Relaxed structures: P213 PdGa(111) on Pm-3m LaB6(111)

3 cells of PdGa(111) on 4 of LaB6(111), with [11-2] along [10-1]; the film is strained by −2.0% and −2.0% in the plane and +2.3% along its normal. The learned potential PET-MAD placed the film on the substrate, for up to three pairs of terminations. DFT then relaxed up to 6 Å on each side of the interface, with the rest of the substrate held and the rest of the film rigid, and the same atoms of each slab alone.

The interface (120 B, 60 Ga, 20 La and 60 Pd atoms), relaxed in r2SCAN+rVV10:
260
Lattice="11.7318 0 0 -5.8659 10.16 0 0 0 40.32" pbc="T T F"
B 0.809 0.465 7.429
B 5.06 0.463 7.434
B 6.675 0.465 7.429
B 10.926 0.463 7.434
B 2.936 4.149 7.431
B 8.802 4.149 7.431
B -2.124 5.545 7.429
B 2.127 5.543 7.434
B 3.742 5.545 7.429
B 7.993 5.543 7.434
B 0.003 9.229 7.431
B 5.869 9.229 7.431
La -0.007 3.385 7.84
La 5.859 3.385 7.84
La -2.94 8.465 7.84
La 2.926 8.465 7.84
B 2.072 1.197 8.161
B 3.797 1.196 8.162
B 7.938 1.197 8.161
B 9.663 1.196 8.162
B 2.934 2.686 8.157
B 8.8 2.686 8.157
B -0.861 6.277 8.161
B 0.864 6.276 8.162
B 5.005 6.277 8.161
B 6.73 6.276 8.162
B 0.001 7.766 8.157
B 5.867 7.766 8.157
B 2.933 0.692 9.643
B 8.799 0.692 9.643
B 2.064 2.196 9.64
B 3.801 2.195 9.642
B 7.93 2.196 9.64
B 9.666 2.195 9.642
B 0 5.772 9.643
B 5.866 5.772 9.643
B -0.869 7.276 9.64
B 0.868 7.275 9.642
B 4.997 7.276 9.64
B 6.733 7.275 9.642
La -2.93 5.074 10.197
La 2.936 5.074 10.197
La -5.863 10.154 10.197
La 0.003 10.154 10.197
B -0.881 2.88 10.617
B 0.879 2.88 10.617
B 4.985 2.88 10.617
B 6.745 2.88 10.617
B -0.002 4.404 10.618
B 5.864 4.404 10.618
B -3.814 7.96 10.617
B -2.054 7.96 10.617
B 2.052 7.96 10.617
B 3.812 7.96 10.617
B -2.935 9.484 10.618
B 2.931 9.484 10.618
B 0 2.37 12.062
B 5.866 2.37 12.062
B -0.881 3.895 12.062
B 0.881 3.895 12.062
B 4.985 3.895 12.062
B 6.746 3.895 12.062
B -2.933 7.45 12.062
B 2.933 7.45 12.062
B -3.814 8.975 12.062
B -2.052 8.975 12.062
B 2.052 8.975 12.062
B 3.813 8.975 12.062
La 2.933 1.693 12.54
La 8.799 1.693 12.54
La 0 6.773 12.54
La 5.866 6.773 12.54
B -0.002 1.023 13.024
B 5.884 1.01 13.031
B -2.052 4.571 13.035
B 2.049 4.575 13.025
B 3.811 4.577 13.021
B 7.92 4.57 13.038
B -2.921 6.096 13.035
B 2.919 6.098 13.023
B -0.875 9.646 13.034
B 0.886 9.639 13.044
B -4.988 9.658 13.025
B 4.984 9.662 13.018
B 2.934 4.063 14.449
B 3.821 5.596 14.443
B 5.859 9.158 14.449
B 0.883 0.516 14.458
B 4.996 0.513 14.451
B 6.755 0.504 14.481
B 10.848 0.513 14.453
B 8.804 4.061 14.476
B -2.045 5.574 14.475
B 2.053 5.584 14.469
B 7.921 5.603 14.47
B -0.01 9.125 14.484
La 5.913 3.401 14.902
La 0.015 3.368 15.019
La 2.898 8.434 15.032
La -2.955 8.479 14.961
B 2.066 1.184 15.426
B 3.834 1.219 15.395
B 9.684 1.174 15.438
B 2.933 2.708 15.417
B 4.984 6.31 15.398
B 6.741 6.323 15.413
B 5.843 7.822 15.414
B 7.925 1.182 15.469
B 8.851 2.709 15.452
B -0.872 6.202 15.463
B 0.883 6.225 15.479
B -0.034 7.75 15.458
B 2.997 0.668 16.816
B 5.86 5.828 16.844
B 8.806 0.644 16.908
B 2.079 2.179 16.892
B 3.828 2.189 16.879
B 7.976 2.225 16.892
B 9.738 2.18 16.902
B 0.006 5.687 16.948
B -0.887 7.203 16.923
B 0.847 7.272 16.902
B 4.93 7.299 16.895
B 6.716 7.344 16.886
La 3.139 4.947 17.161
La 5.703 10.055 17.241
La 5.873 0.017 17.312
La -3.005 5.211 17.343
B 5.845 4.402 17.633
B 5.081 2.938 17.689
B 6.731 3.005 17.712
B -2.134 7.926 17.728
B -2.739 9.467 17.727
B -0.797 2.796 17.93
B 0.923 2.797 17.95
B -3.783 7.982 17.857
B 1.939 8.023 17.901
B 2.9 9.439 17.908
B 0.064 4.321 18.001
B 3.761 7.978 17.954
Ga 8.24 2.596 19.222
Ga 2.231 6.532 19.409
Ga -3.852 9.763 19.413
Pd 0.366 1.485 19.806
Pd 1.558 4.05 19.803
Pd 6.24 4.361 19.786
Pd 7.607 0.302 19.942
Pd -1.318 3.728 19.858
Pd 4.662 7.029 19.919
Pd 4.452 0.091 20.002
Pd 7.556 7.195 19.972
Pd 0.406 8.071 20.01
Ga 2.835 1.917 20.723
Ga 5.715 2.089 20.724
Ga 3.909 4.586 20.718
Ga 9.827 1.115 20.802
Ga 8.598 5.155 20.818
Ga -0.176 5.735 20.814
Ga 5.789 9.068 20.807
Ga -1.962 7.899 20.851
Ga 2.93 8.566 20.952
Pd 8.031 2.819 21.703
Pd 2.209 6.222 21.833
Ga 6.124 6.173 21.847
Pd -3.636 9.649 21.843
Ga 0.222 2.942 21.925
Ga 0.22 9.685 21.944
Pd 5.506 3.813 22.729
Pd 8.494 0.174 22.832
Pd 11.401 0.479 22.785
Pd 4.281 1.206 22.837
Pd 2.611 3.558 22.755
Pd -1.58 4.569 22.79
Pd -3.261 6.924 22.842
Pd -0.34 7.241 22.867
Pd 4.372 7.916 22.868
Ga 6.698 1.803 23.74
Ga 9.64 2.234 23.732
Ga 7.79 4.511 23.719
Ga 6.726 8.579 23.75
Ga 1.935 1.19 23.764
Ga 0.837 5.178 23.756
Ga 3.808 5.57 23.765
Ga 1.964 7.937 23.77
Ga -2.07 8.995 23.776
Pd 0.225 2.866 24.517
Pd 6.117 6.22 24.493
Pd 0.248 9.635 24.52
Ga 4.135 2.859 24.79
Ga -1.731 6.246 24.79
Ga 4.135 9.632 24.79
Pd 0.631 0.153 25.722
Pd 3.544 0.475 25.721
Pd 8.235 1.181 25.72
Pd 6.497 3.54 25.722
Pd 9.409 3.862 25.721
Pd 2.369 4.568 25.72
Pd 0.632 6.927 25.722
Pd 3.544 7.248 25.721
Pd -3.497 7.954 25.72
Ga 5.852 1.139 26.602
Ga 10.637 1.822 26.605
Ga 1.791 2.236 26.604
Ga -0.014 4.525 26.602
Ga 4.771 5.208 26.605
Ga 7.657 5.622 26.604
Ga 5.852 7.912 26.602
Ga -1.095 8.595 26.605
Ga 1.791 9.009 26.604
Pd 4.138 2.862 27.383
Pd -1.728 6.248 27.383
Pd 4.138 9.635 27.383
Ga 8.046 2.859 27.677
Ga 2.18 6.246 27.677
Ga -3.686 9.632 27.677
Pd 4.544 0.168 28.573
Pd 7.466 0.47 28.569
Pd 0.402 1.177 28.572
Pd -1.322 3.555 28.573
Pd 1.6 3.857 28.569
Pd 6.268 4.564 28.572
Pd 4.544 6.942 28.573
Pd 7.466 7.244 28.569
Pd 0.402 7.951 28.572
Ga 9.762 1.136 29.496
Ga 2.817 1.821 29.498
Ga 5.702 2.239 29.498
Ga 3.896 4.522 29.496
Ga 8.682 5.207 29.498
Ga -0.164 5.625 29.498
Ga -1.97 7.909 29.496
Ga 2.817 8.594 29.498
Ga 5.702 9.012 29.498
Pd 8.051 2.861 30.236
Pd 2.185 6.248 30.236
Pd -3.681 9.635 30.236
Ga 0.228 2.864 30.491
Ga 6.094 6.25 30.491
Ga 0.228 9.637 30.491
Pd 8.464 0.184 31.457
Pd 11.389 0.457 31.459
Pd 4.297 1.177 31.46
Pd 2.598 3.57 31.457
Pd 5.523 3.843 31.459
Pd -1.569 4.564 31.46
Pd -3.268 6.957 31.457
Pd -0.342 7.23 31.459
Pd 4.297 7.951 31.46
Ga 1.967 1.195 32.361
Ga 6.668 1.813 32.367
Ga 9.649 2.192 32.361
Ga 7.832 4.581 32.361
Ga 0.802 5.2 32.367
Ga 3.783 5.578 32.361
Ga 1.967 7.968 32.361
Ga 6.668 8.586 32.367
Ga -2.083 8.965 32.361
Pd 0.229 2.86 32.935
Pd 6.095 6.247 32.935
Pd 0.229 9.634 32.935

The strained slab of P213 PdGa(111) alone (60 Ga and 60 Pd atoms), relaxed in r2SCAN+rVV10:
120
Lattice="11.7318 0 0 -5.8659 10.16 0 0 0 26.88" pbc="T T F"
Ga 8.106 2.916 6.578
Ga 2.24 6.303 6.578
Ga -3.626 9.689 6.578
Pd 7.466 0.576 7.448
Pd 1.6 3.963 7.448
Pd 7.466 7.349 7.448
Pd 4.58 0.138 7.455
Pd 0.519 1.236 7.452
Pd -1.286 3.525 7.455
Pd 6.385 4.623 7.452
Pd 4.58 6.911 7.455
Pd 0.519 8.009 7.452
Ga 9.82 1.137 8.117
Ga 2.905 1.901 8.096
Ga 5.693 2.303 8.119
Ga 3.954 4.523 8.117
Ga -2.961 5.288 8.095
Ga -0.173 5.689 8.12
Ga -1.912 7.91 8.117
Ga 2.905 8.675 8.095
Ga 5.693 9.076 8.119
Pd 8.093 2.914 9.146
Pd 2.227 6.301 9.146
Pd -3.639 9.687 9.146
Ga 0.272 2.904 9.344
Ga 6.138 6.29 9.344
Ga 0.272 9.677 9.344
Pd 8.528 0.227 10.2
Pd 11.42 0.488 10.219
Pd 4.325 1.244 10.201
Pd 2.662 3.614 10.2
Pd 5.554 3.875 10.219
Pd -1.541 4.631 10.201
Pd -3.204 7.001 10.2
Pd -0.312 7.262 10.22
Pd 4.325 8.018 10.201
Ga 1.976 1.207 11.133
Ga 6.752 1.842 11.121
Ga 9.668 2.278 11.126
Ga 7.842 4.594 11.133
Ga 0.886 5.229 11.121
Ga 3.802 5.664 11.126
Ga 1.976 7.981 11.133
Ga 6.752 8.615 11.121
Ga -2.064 9.051 11.126
Pd 0.264 2.901 11.895
Pd 6.13 6.288 11.895
Pd 0.264 9.674 11.895
Ga 4.168 2.899 12.174
Ga -1.697 6.285 12.174
Ga 4.169 9.672 12.174
Pd 0.665 0.193 13.106
Pd 3.577 0.515 13.105
Pd 8.268 1.221 13.104
Pd 6.531 3.58 13.106
Pd 9.443 3.902 13.105
Pd 2.403 4.607 13.104
Pd 0.665 6.967 13.106
Pd 3.577 7.288 13.105
Pd -3.463 7.994 13.104
Ga 5.885 1.178 13.987
Ga -1.062 1.862 13.989
Ga 1.824 2.276 13.989
Ga 0.019 4.565 13.987
Ga 4.804 5.248 13.989
Ga 7.69 5.662 13.989
Ga 5.885 7.952 13.987
Ga -1.062 8.635 13.989
Ga 1.824 9.049 13.989
Pd 4.171 2.902 14.767
Pd -1.695 6.288 14.767
Pd 4.171 9.675 14.767
Ga 8.079 2.899 15.062
Ga 2.213 6.285 15.062
Ga -3.653 9.672 15.062
Pd 4.578 0.208 15.958
Pd 7.499 0.51 15.954
Pd 0.435 1.217 15.956
Pd -1.288 3.595 15.958
Pd 1.633 3.897 15.954
Pd 6.301 4.604 15.956
Pd 4.577 6.981 15.958
Pd 7.499 7.283 15.954
Pd 0.435 7.991 15.956
Ga 9.795 1.175 16.881
Ga 2.85 1.86 16.882
Ga 5.735 2.278 16.883
Ga 3.929 4.562 16.881
Ga -3.016 5.247 16.882
Ga -0.131 5.665 16.883
Ga -1.937 7.949 16.881
Ga 2.85 8.634 16.882
Ga 5.735 9.052 16.883
Pd 8.085 2.901 17.621
Pd 2.219 6.288 17.621
Pd -3.647 9.675 17.621
Ga 0.261 2.903 17.876
Ga 6.127 6.29 17.876
Ga 0.261 9.677 17.876
Pd 8.497 0.223 18.842
Pd 11.423 0.496 18.843
Pd 4.33 1.217 18.845
Pd 2.631 3.61 18.842
Pd 5.557 3.883 18.843
Pd -1.536 4.604 18.845
Pd -3.235 6.997 18.842
Pd -0.309 7.27 18.843
Pd 4.33 7.991 18.845
Ga 2 1.234 19.745
Ga 9.682 2.232 19.745
Ga 7.866 4.621 19.745
Ga 3.816 5.618 19.745
Ga 2 8.008 19.745
Ga -2.05 9.005 19.745
Ga 6.701 1.853 19.752
Ga 0.836 5.239 19.752
Ga 6.701 8.626 19.752
Pd 0.263 2.9 20.32
Pd 6.129 6.287 20.32
Pd 0.263 9.674 20.32
